Relaxed point defects in ZrBi2 (Pnma)

Each is one defect in a periodic cell, named by the atoms that it adds and removes. Nearby atoms may have rearranged, and its site needn't be the most stable one. Unless it was free, the lattice is the bulk crystal's, which may come from another functional.

One Zr vacancy (Bi32Zr15), relaxed in r2SCAN+rVV10:
47
Lattice="-7.7289 -8.2872 0 7.7289 0 9.9449 15.4577 16.5744 19.8898" pbc="T T T"
Zr -1.86 -3.114 3.405
Bi 0.425 -1.063 3.394
Bi 2.767 1.036 4.333
Bi -2.859 -5.231 5.453
Bi -0.453 -3.1 6.533
Zr 1.872 -1.012 6.562
Bi 3.39 -3.109 8.427
Bi 3.404 1.036 8.403
Zr 5.757 3.102 8.371
Bi 1.078 -5.239 9.549
Bi 1.043 -1.028 9.468
Bi 6.665 5.205 10.415
Bi 6.717 1.036 10.461
Zr 1.984 -3.103 11.539
Bi 4.339 -1.032 11.481
Zr 1.993 1.036 11.545
Bi 4.339 3.104 11.481
Zr 5.855 1.036 13.347
Bi 8.154 3.135 13.339
Zr 5.869 5.186 13.35
Bi 8.199 7.262 13.406
Bi 10.527 5.163 14.456
Bi 10.561 9.323 14.456
Bi 4.906 -1.071 15.392
Bi 4.906 3.143 15.392
Bi 7.258 1.036 16.411
Zr 9.601 3.084 16.507
Bi 7.276 5.172 16.478
Zr 9.584 7.261 16.533
Bi 11.17 9.323 18.231
Zr 13.453 7.262 18.291
Zr 13.453 11.385 18.291
Bi 11.119 5.181 18.372
Bi 8.772 3.1 19.413
Bi 8.807 7.311 19.494
Bi 14.402 9.323 20.354
Bi 14.394 13.442 20.36
Bi 12.069 7.246 21.432
Bi 12.069 11.4 21.432
Zr 9.713 5.175 21.484
Zr 13.573 9.323 23.251
Bi 15.928 11.384 23.351
Bi 18.255 13.483 24.401
Bi 12.599 7.303 25.343
Bi 14.997 9.323 26.42
Zr 17.313 11.385 26.478
Zr 21.214 15.544 28.261

One Bi vacancy (Bi31Zr16), relaxed in r2SCAN+rVV10:
47
Lattice="-7.7289 -8.2872 0 7.7289 0 9.9449 15.4577 16.5744 19.8898" pbc="T T T"
Zr -5.719 -7.251 1.594
Zr -1.858 -3.114 3.378
Bi 0.482 -1.033 3.454
Bi 2.794 1.036 4.53
Bi -2.831 -5.195 5.438
Bi -0.468 -3.127 6.499
Zr 1.854 -1.039 6.629
Bi 3.378 1.036 8.445
Zr 5.719 3.103 8.357
Bi 3.346 -3.059 8.465
Bi 1.059 -5.205 9.469
Bi 0.785 -0.793 9.553
Bi 6.684 1.036 10.418
Bi 6.745 5.158 10.436
Zr 2.043 -3.114 11.503
Bi 4.341 -1.047 11.452
Zr 2.046 1.036 11.53
Bi 4.341 3.119 11.452
Zr 5.85 1.036 13.325
Zr 5.871 5.186 13.323
Bi 8.182 7.278 13.302
Bi 8.211 3.105 13.399
Bi 10.548 5.179 14.445
Bi 10.537 9.323 14.458
Bi 4.911 -1.038 15.394
Bi 4.911 3.11 15.394
Bi 7.261 5.198 16.444
Zr 9.6 7.251 16.514
Bi 7.233 1.036 16.554
Zr 9.583 3.111 16.574
Zr 13.447 7.16 18.315
Zr 13.447 11.486 18.315
Bi 11.075 5.131 18.41
Bi 11.195 9.323 18.41
Bi 8.788 7.276 19.414
Bi 8.514 2.865 19.498
Bi 14.474 13.488 20.381
Bi 12.188 7.336 21.318
Bi 12.188 11.31 21.318
Zr 9.771 5.185 21.448
Zr 13.57 9.323 23.226
Bi 15.911 11.368 23.247
Bi 18.276 13.467 24.39
Bi 12.627 7.266 25.328
Bi 14.987 9.323 26.378
Zr 17.329 11.395 26.459
Zr 21.176 15.543 28.246
